Relaxed structures from a DFT study of HCl adsorbed on Al/Co-terminated CoAl(110)

They can include metastable forms and reference structures, such as a clean host or a free molecule. Learned potentials proposed many of the starting structures, and made any amorphous part.

A slab (Al32ClCo32H), relaxed in rev-vdW-DF2 with the first 32 atoms held:
66
Lattice="9.8332 0 0 -3.2777 9.2708 0 0 0 25" pbc="T T F"
Al 0 0 6
Co 2.458 0 6
Al 4.917 0 6
Co 7.375 0 6
Co -0.819 2.318 6
Al 1.639 2.318 6
Co 4.097 2.318 6
Al 6.555 2.318 6
Al -1.639 4.635 6
Co 0.819 4.635 6
Al 3.278 4.635 6
Co 5.736 4.635 6
Co -2.458 6.953 6
Al 0 6.953 6
Co 2.458 6.953 6
Al 4.917 6.953 6
Co 0.819 1.159 8.007
Al 3.278 1.159 8.007
Co 5.736 1.159 8.007
Al 8.194 1.159 8.007
Al 0 3.477 8.007
Co 2.458 3.477 8.007
Al 4.917 3.477 8.007
Co 7.375 3.477 8.007
Co -0.819 5.794 8.007
Al 1.639 5.794 8.007
Co 4.097 5.794 8.007
Al 6.555 5.794 8.007
Al -1.639 8.112 8.007
Co 0.819 8.112 8.007
Al 3.278 8.112 8.007
Co 5.736 8.112 8.007
Al -0.001 0 10.015
Co 2.455 0.001 9.996
Al 1.64 2.318 10.014
Co 4.097 2.313 9.992
Al 6.556 2.318 10.047
Co 8.998 2.328 10.009
Al -1.639 4.636 10.043
Co 0.821 4.64 9.989
Al 3.277 4.635 10.015
Co 5.751 4.624 10.009
Co -2.455 6.956 9.989
Al 0.004 6.959 10.015
Co 2.461 6.951 9.996
Al 4.916 6.955 10.014
Al 1.635 9.265 10.017
Co 4.093 9.27 9.992
Co 5.717 1.132 11.944
Co 0.813 1.163 11.934
Co 2.461 3.475 11.941
Co -0.799 5.824 11.938
Co 4.103 5.789 11.934
Co 0.818 8.109 11.949
Co 5.734 8.114 11.942
Al 8.194 1.13 12.091
Al 3.264 1.152 12.147
Al 0.034 3.487 12.079
Al 4.889 3.467 12.091
Co 7.379 3.484 12.075
Al 1.65 5.798 12.15
Al 6.553 5.831 12.079
Al 3.275 8.097 12.147
Al -1.639 8.124 12.15
Cl 7.385 3.493 14.479
H 8.123 4.539 14.758

A slab (Al32ClCo32H), relaxed in rev-vdW-DF2 with the first 32 atoms held:
66
Lattice="9.8332 0 0 -3.2777 9.2708 0 0 0 25" pbc="T T F"
Al 0 0 6
Co 2.458 0 6
Al 4.917 0 6
Co 7.375 0 6
Co -0.819 2.318 6
Al 1.639 2.318 6
Co 4.097 2.318 6
Al 6.555 2.318 6
Al -1.639 4.635 6
Co 0.819 4.635 6
Al 3.278 4.635 6
Co 5.736 4.635 6
Co -2.458 6.953 6
Al 0 6.953 6
Co 2.458 6.953 6
Al 4.917 6.953 6
Co 0.819 1.159 8.007
Al 3.278 1.159 8.007
Co 5.736 1.159 8.007
Al 8.194 1.159 8.007
Al 0 3.477 8.007
Co 2.458 3.477 8.007
Al 4.917 3.477 8.007
Co 7.375 3.477 8.007
Co -0.819 5.794 8.007
Al 1.639 5.794 8.007
Co 4.097 5.794 8.007
Al 6.555 5.794 8.007
Al -1.639 8.112 8.007
Co 0.819 8.112 8.007
Al 3.278 8.112 8.007
Co 5.736 8.112 8.007
Al 0.004 0.006 10.018
Al 4.917 0.001 10.015
Co 7.379 0.001 9.992
Al 1.635 2.312 10.015
Co 4.093 2.315 9.989
Al 6.556 2.316 10.014
Co 9.011 2.32 9.996
Al -1.638 4.636 10.015
Co 0.818 4.631 9.989
Al 3.277 4.635 10.043
Co 5.721 4.647 10.009
Co 2.474 6.942 10.009
Co -2.458 6.958 9.991
Al -0.001 6.953 10.014
Al 4.916 6.953 10.047
Co -0.816 9.27 9.996
Co 0.822 1.162 11.948
Co 5.738 1.157 11.942
Co 2.437 3.447 11.939
Co 7.369 3.482 11.934
Co -0.822 5.796 11.942
Co 0.826 8.108 11.934
Co 5.755 8.139 11.944
Al 8.197 1.174 12.147
Al 4.918 3.441 12.079
Al -0.011 3.474 12.15
Al 1.605 5.784 12.08
Co 4.093 5.788 12.074
Al 6.584 5.804 12.09
Al -1.626 8.12 12.147
Al 3.277 8.142 12.09
Al 3.278 1.147 12.15
Cl 4.093 5.785 14.478
H 3.356 4.739 14.762

A slab (Al32ClCo32H), relaxed in rev-vdW-DF2 with the first 32 atoms held:
66
Lattice="9.8332 0 0 -3.2777 9.2708 0 0 0 25" pbc="T T F"
Al 0 0 6
Co 2.458 0 6
Al 4.917 0 6
Co 7.375 0 6
Co -0.819 2.318 6
Al 1.639 2.318 6
Co 4.097 2.318 6
Al 6.555 2.318 6
Al -1.639 4.635 6
Co 0.819 4.635 6
Al 3.278 4.635 6
Co 5.736 4.635 6
Co -2.458 6.953 6
Al 0 6.953 6
Co 2.458 6.953 6
Al 4.917 6.953 6
Co 0.819 1.159 8.007
Al 3.278 1.159 8.007
Co 5.736 1.159 8.007
Al 8.194 1.159 8.007
Al 0 3.477 8.007
Co 2.458 3.477 8.007
Al 4.917 3.477 8.007
Co 7.375 3.477 8.007
Co -0.819 5.794 8.007
Al 1.639 5.794 8.007
Co 4.097 5.794 8.007
Al 6.555 5.794 8.007
Al -1.639 8.112 8.007
Co 0.819 8.112 8.007
Al 3.278 8.112 8.007
Co 5.736 8.112 8.007
Al 0.001 0 10.014
Al 4.917 0.001 10.047
Co 7.359 0.011 10.009
Co -0.818 2.322 9.989
Al 1.639 2.317 10.015
Co 4.112 2.307 10.009
Al 6.556 2.318 10.043
Al -1.635 4.641 10.014
Co 0.822 4.633 9.996
Al 3.277 4.637 10.014
Co 5.74 4.639 9.989
Al -0.004 6.948 10.017
Co 2.454 6.952 9.992
Al 4.916 6.953 10.015
Co 7.371 6.955 9.996
Co -0.819 9.266 9.992
Co 0.822 1.158 11.942
Co 2.464 3.472 11.934
Co 7.396 3.506 11.938
Co -0.822 5.792 11.948
Co 4.095 5.796 11.941
Co 0.8 8.085 11.944
Co 5.729 8.116 11.934
Al 3.25 1.149 12.09
Co 5.74 1.166 12.074
Al 8.229 1.169 12.08
Al 0.011 3.48 12.15
Al 4.915 3.513 12.079
Al 1.636 5.779 12.147
Al -1.652 8.105 12.147
Al 3.277 8.083 12.091
Al 6.555 5.806 12.15
Cl 5.744 1.176 14.48
H 6.484 2.221 14.754

A slab (Al32ClCo32H), relaxed in rev-vdW-DF2 with the first 32 atoms held:
66
Lattice="9.8332 0 0 -3.2777 9.2708 0 0 0 25" pbc="T T F"
Al 0 0 6
Co 2.458 0 6
Al 4.917 0 6
Co 7.375 0 6
Co -0.819 2.318 6
Al 1.639 2.318 6
Co 4.097 2.318 6
Al 6.555 2.318 6
Al -1.639 4.635 6
Co 0.819 4.635 6
Al 3.278 4.635 6
Co 5.736 4.635 6
Co -2.458 6.953 6
Al 0 6.953 6
Co 2.458 6.953 6
Al 4.917 6.953 6
Co 0.819 1.159 8.007
Al 3.278 1.159 8.007
Co 5.736 1.159 8.007
Al 8.194 1.159 8.007
Al 0 3.477 8.007
Co 2.458 3.477 8.007
Al 4.917 3.477 8.007
Co 7.375 3.477 8.007
Co -0.819 5.794 8.007
Al 1.639 5.794 8.007
Co 4.097 5.794 8.007
Al 6.555 5.794 8.007
Al -1.639 8.112 8.007
Co 0.819 8.112 8.007
Al 3.278 8.112 8.007
Co 5.736 8.112 8.007
Co 2.457 0 9.999
Al 4.915 0.001 10.019
Co 7.374 0 9.998
Co -0.819 2.316 9.999
Al 1.639 2.318 10.018
Co 4.097 2.319 9.999
Al 6.555 2.318 10.016
Al -1.637 4.634 10.019
Co 0.821 4.636 9.999
Al 3.279 4.637 10.021
Co 5.737 4.635 9.998
Co -2.458 6.953 9.998
Al 0 6.953 10.016
Co 2.458 6.954 9.998
Al 4.917 6.953 10.017
Al 6.554 9.269 10.021
Co 0.819 1.159 11.942
Co 5.736 1.165 11.939
Co 2.458 3.476 11.941
Co 7.375 3.47 11.939
Co -0.813 5.797 11.939
Co 4.104 5.804 11.948
Co 0.814 8.109 11.939
Co 5.729 8.102 11.948
Al 3.279 1.158 12.144
Al 8.195 1.154 12.148
Al -0.001 3.477 12.144
Al 4.916 3.481 12.147
Al 1.643 5.795 12.147
Al 6.568 5.786 12.13
Al -1.643 8.111 12.148
Al 3.266 8.12 12.131
H 4.905 6.926 14.112
Cl 4.904 6.894 15.443

A slab (Al32ClCo32H), relaxed in rev-vdW-DF2 with the first 32 atoms held:
66
Lattice="9.8332 0 0 -3.2777 9.2708 0 0 0 25" pbc="T T F"
Al 0 0 6
Co 2.458 0 6
Al 4.917 0 6
Co 7.375 0 6
Co -0.819 2.318 6
Al 1.639 2.318 6
Co 4.097 2.318 6
Al 6.555 2.318 6
Al -1.639 4.635 6
Co 0.819 4.635 6
Al 3.278 4.635 6
Co 5.736 4.635 6
Co -2.458 6.953 6
Al 0 6.953 6
Co 2.458 6.953 6
Al 4.917 6.953 6
Co 0.819 1.159 8.007
Al 3.278 1.159 8.007
Co 5.736 1.159 8.007
Al 8.194 1.159 8.007
Al 0 3.477 8.007
Co 2.458 3.477 8.007
Al 4.917 3.477 8.007
Co 7.375 3.477 8.007
Co -0.819 5.794 8.007
Al 1.639 5.794 8.007
Co 4.097 5.794 8.007
Al 6.555 5.794 8.007
Al -1.639 8.112 8.007
Co 0.819 8.112 8.007
Al 3.278 8.112 8.007
Co 5.736 8.112 8.007
Al 0 0 10.019
Co 2.458 0 9.999
Al 4.916 0 10.019
Co 7.375 0 9.998
Co -0.82 2.318 9.999
Al 1.639 2.318 10.019
Co 4.097 2.318 9.999
Al 6.555 2.318 10.019
Al -1.639 4.635 10.019
Co 0.819 4.636 9.999
Al 3.277 4.635 10.019
Co 5.736 4.636 9.999
Co -2.458 6.953 9.998
Al 0 6.953 10.019
Co 2.458 6.953 9.998
Al 4.917 6.953 10.019
Co 0.819 1.159 11.942
Co 5.736 1.16 11.942
Co 2.457 3.476 11.941
Co 7.374 3.476 11.942
Co -0.819 5.795 11.942
Co 4.097 5.795 11.941
Co 0.818 8.111 11.941
Co 5.736 8.113 11.941
Al 3.277 1.159 12.143
Al 8.194 1.159 12.144
Al -0.001 3.477 12.143
Al 4.916 3.476 12.143
Al 1.638 5.794 12.143
Al 6.557 5.794 12.139
Al -1.639 8.112 12.144
Al 3.275 8.115 12.138
Cl 4.679 6.859 15.424
H 4.538 6.81 16.712
